Relaxed point defects in SbP7In8 (F-43m)

Each is one defect in a periodic cell, named by the atoms that it adds and removes. Nearby atoms may have rearranged, and its site needn't be the most stable one. Unless it was free, the lattice is the bulk crystal's, which may come from another functional.

One In vacancy (In31P28Sb4, net moment 0.7 μB), relaxed in r2SCAN+rVV10:
63
Lattice="0 11.9318 0 -11.9318 0 0 0 0 11.9318" pbc="T T T"
P -5.948 0.002 0
P -2.927 2.921 0.02
P -11.929 5.983 0
P -9.009 9.004 0.019
P -8.964 2.967 0.086
In -1.251 10.684 0.941
Sb -10.566 1.364 1.318
In -4.455 1.489 1.509
In -1.464 4.47 1.468
In -10.443 7.477 1.509
In -4.354 7.577 1.544
In -7.461 10.467 1.468
In -7.507 4.425 1.64
P -0.029 9.124 2.785
P -2.809 11.903 2.786
P -8.978 0.102 2.941
P -11.829 2.952 2.94
P -5.921 2.993 3.019
P -8.939 6.011 3.019
P -2.949 5.972 2.965
P -5.959 8.982 2.965
In -1.525 7.635 4.29
In -4.297 10.406 4.291
In -1.465 1.446 4.422
In -7.523 1.617 4.44
In -10.314 4.408 4.44
In -10.485 10.467 4.422
In -4.431 4.503 4.499
In -7.428 7.5 4.499
P -2.951 2.943 5.94
P -8.988 8.98 5.939
P -2.976 8.955 5.929
P -11.93 0.001 5.969
P -8.958 2.973 6.047
P -5.969 5.962 5.966
Sb -0.057 5.962 5.956
Sb -5.97 11.875 5.956
In -4.477 7.454 7.429
In -1.5 10.43 7.444
In -10.468 1.463 7.523
In -4.386 1.543 7.54
In -7.444 4.487 7.488
In -10.389 7.545 7.539
In -1.543 4.29 7.601
In -7.641 10.387 7.6
P -3 5.922 8.923
P -6.009 8.931 8.922
P -5.991 2.945 8.969
P -8.986 5.94 8.968
P -0.032 8.968 8.977
P -2.964 11.899 8.977
P -0.046 2.813 9.123
P -9.116 11.885 9.121
In -4.373 4.337 10.373
In -1.52 7.421 10.403
In -7.594 7.558 10.373
In -4.51 10.411 10.403
In -7.488 1.444 10.464
In -10.487 4.443 10.464
In -1.448 1.184 10.697
In -10.744 10.484 10.696
Sb -5.961 5.97 11.918
P -2.946 8.985 11.864
